Relaxed crystal structures

RhTaO4 (I41md), relaxed in HSE06:
{"group": "I4_1md", "cell": {"a": 6.657, "c": 6.025}, "sites": [["Rh", "4a", 0, 0, 0], ["Ta", "4a", 0, 0, 0.5123], ["O", "8b", 0, 0.2998, 0.9907], ["O", "8b", 0, 0.3032, 0.5074]]}

MgZnTa4O12 (Cmmm), relaxed in HSE06:
{"group": "Cmmm", "cell": {"a": 6.711, "b": 6.676, "c": 9.19}, "sites": [["Mg", "2a", 0, 0, 0], ["Zn", "2c", 0.5, 0, 0.5], ["Ta", "4k", 0, 0, 0.3316], ["Ta", "4l", 0, 0.5, 0.1677], ["O", "4g", 0.3125, 0, 0], ["O", "8o", 0.2953, 0, 0.3216], ["O", "4j", 0, 0.1881, 0.5], ["O", "8n", 0, 0.2027, 0.176]]}

AlCrTa2O8 (Imm2), relaxed in HSE06:
{"group": "Imm2", "cell": {"a": 6.511, "b": 6.53, "c": 5.958}, "sites": [["Al", "2a", 0, 0, 0], ["Ta", "2a", 0, 0, 0.5095], ["Cr", "2b", 0, 0.5, 0.2488], ["Ta", "2b", 0, 0.5, 0.7605], ["O", "4d", 0, 0.2974, 0.9929], ["O", "4d", 0, 0.3036, 0.497], ["O", "4c", 0.1945, 0, 0.7515], ["O", "4c", 0.1932, 0, 0.2396]]}

ScCrTa2O8 (Imm2), relaxed in HSE06:
{"group": "Imm2", "cell": {"a": 6.626, "b": 6.667, "c": 6.157}, "sites": [["Sc", "2a", 0, 0, 0], ["Ta", "2a", 0, 0, 0.5094], ["Cr", "2b", 0, 0.5, 0.2451], ["Ta", "2b", 0, 0.5, 0.7584], ["O", "4d", 0, 0.3108, 0.994], ["O", "4d", 0, 0.3053, 0.5009], ["O", "4c", 0.1996, 0, 0.7333], ["O", "4c", 0.1988, 0, 0.2602]]}

MgMnTa4O12 (Cmmm), relaxed in HSE06:
{"group": "Cmmm", "cell": {"a": 6.729, "b": 6.709, "c": 9.248}, "sites": [["Mg", "2a", 0, 0, 0], ["Mn", "2c", 0.5, 0, 0.5], ["Ta", "4k", 0, 0, 0.3306], ["Ta", "4l", 0, 0.5, 0.1662], ["O", "4g", 0.3126, 0, 0], ["O", "8o", 0.2937, 0, 0.3176], ["O", "4j", 0, 0.1847, 0.5], ["O", "8n", 0, 0.2035, 0.1762]]}

MgCdTa4O12 (Cmmm), relaxed in HSE06:
{"group": "Cmmm", "cell": {"a": 6.792, "b": 6.765, "c": 9.337}, "sites": [["Mg", "2a", 0, 0, 0], ["Cd", "2c", 0.5, 0, 0.5], ["Ta", "4k", 0, 0, 0.3279], ["Ta", "4l", 0, 0.5, 0.1642], ["O", "4g", 0.3139, 0, 0], ["O", "8o", 0.2889, 0, 0.3088], ["O", "4j", 0, 0.1777, 0.5], ["O", "8n", 0, 0.2049, 0.1764]]}

MgNiTa4O12 (Cmmm), relaxed in PBE0:
{"group": "Cmmm", "cell": {"a": 6.666, "b": 6.698, "c": 9.146}, "sites": [["Ni", "2a", 0, 0, 0], ["Mg", "2c", 0.5, 0, 0.5], ["Ta", "4k", 0, 0, 0.3311], ["Ta", "4l", 0, 0.5, 0.1677], ["O", "4g", 0.3103, 0, 0], ["O", "8o", 0.2978, 0, 0.3241], ["O", "4j", 0, 0.1877, 0.5], ["O", "8n", 0, 0.2031, 0.1752]]}

AlCrTa2O8 (Cmm2), relaxed in PBE0:
{"group": "Cmm2", "cell": {"a": 6.511, "b": 6.515, "c": 5.969}, "sites": [["Al", "2a", 0, 0, 0.124], ["Ta", "2a", 0, 0, 0.6384], ["Cr", "2b", 0, 0.5, 0.8723], ["Ta", "2b", 0, 0.5, 0.3518], ["O", "4e", 0, 0.2952, 0.1241], ["O", "4e", 0, 0.3052, 0.6188], ["O", "4d", 0.1951, 0, 0.8772], ["O", "4d", 0.1926, 0, 0.3668]]}

MnTa2O6 (P42/mnm), relaxed in PBE0:
{"group": "P4_2/mnm", "cell": {"a": 4.778, "c": 9.307}, "sites": [["Mn", "2a", 0, 0, 0], ["Ta", "4e", 0, 0, 0.3322], ["O", "4f", 0.3161, 0.3161, 0], ["O", "8j", 0.2927, 0.2927, 0.3177]]}

AlIrTa2O8 (Cmm2), relaxed in PBE0:
{"group": "Cmm2", "cell": {"a": 6.558, "b": 6.624, "c": 5.916}, "sites": [["Al", "2a", 0, 0, 0.124], ["Ta", "2a", 0, 0, 0.6331], ["Ir", "2b", 0, 0.5, 0.883], ["Ta", "2b", 0, 0.5, 0.3431], ["O", "4e", 0, 0.282, 0.1318], ["O", "4e", 0, 0.305, 0.6164], ["O", "4d", 0.1914, 0, 0.8772], ["O", "4d", 0.1942, 0, 0.3662]]}

AlIrTa2O8 (Cmm2), relaxed in HSE06:
{"group": "Cmm2", "cell": {"a": 6.558, "b": 6.626, "c": 5.913}, "sites": [["Al", "2a", 0, 0, 0.124], ["Ta", "2a", 0, 0, 0.6331], ["Ir", "2b", 0, 0.5, 0.8832], ["Ta", "2b", 0, 0.5, 0.3431], ["O", "4e", 0, 0.282, 0.1318], ["O", "4e", 0, 0.3051, 0.6167], ["O", "4d", 0.1915, 0, 0.8772], ["O", "4d", 0.1942, 0, 0.3662]]}

AlIrTa2O8 (P-421m), relaxed in HSE06:
{"group": "P-42_1m", "cell": {"a": 4.659, "c": 11.856}, "sites": [["Ta", "2c", 0, 0.5, 0.0723], ["Ir", "2c", 0, 0.5, 0.3051], ["Ta", "2c", 0, 0.5, 0.5727], ["Al", "2c", 0, 0.5, 0.8183], ["O", "4e", 0.2161, 0.7161, 0.1805], ["O", "4e", 0.1964, 0.6964, 0.4393], ["O", "4e", 0.1922, 0.6922, 0.6924], ["O", "4e", 0.1937, 0.6937, 0.9363]]}

AlIrTa2O8 (P2), relaxed in HSE06:
{"group": "P2", "cell": {"a": 4.594, "b": 5.577, "c": 4.97, "beta": 90.03}, "sites": [["Ir", "1a", 0, 0.15, 0], ["Ta", "1b", 0, 0.8298, 0.5], ["Al", "1c", 0.5, 0.6598, 0], ["Ta", "1d", 0.5, 0.3405, 0.5], ["O", "2e", 0.2782, 0.4043, 0.1734], ["O", "2e", 0.2265, 0.1249, 0.6526], ["O", "2e", 0.2774, 0.6313, 0.6796], ["O", "2e", 0.2416, 0.8811, 0.1741]]}
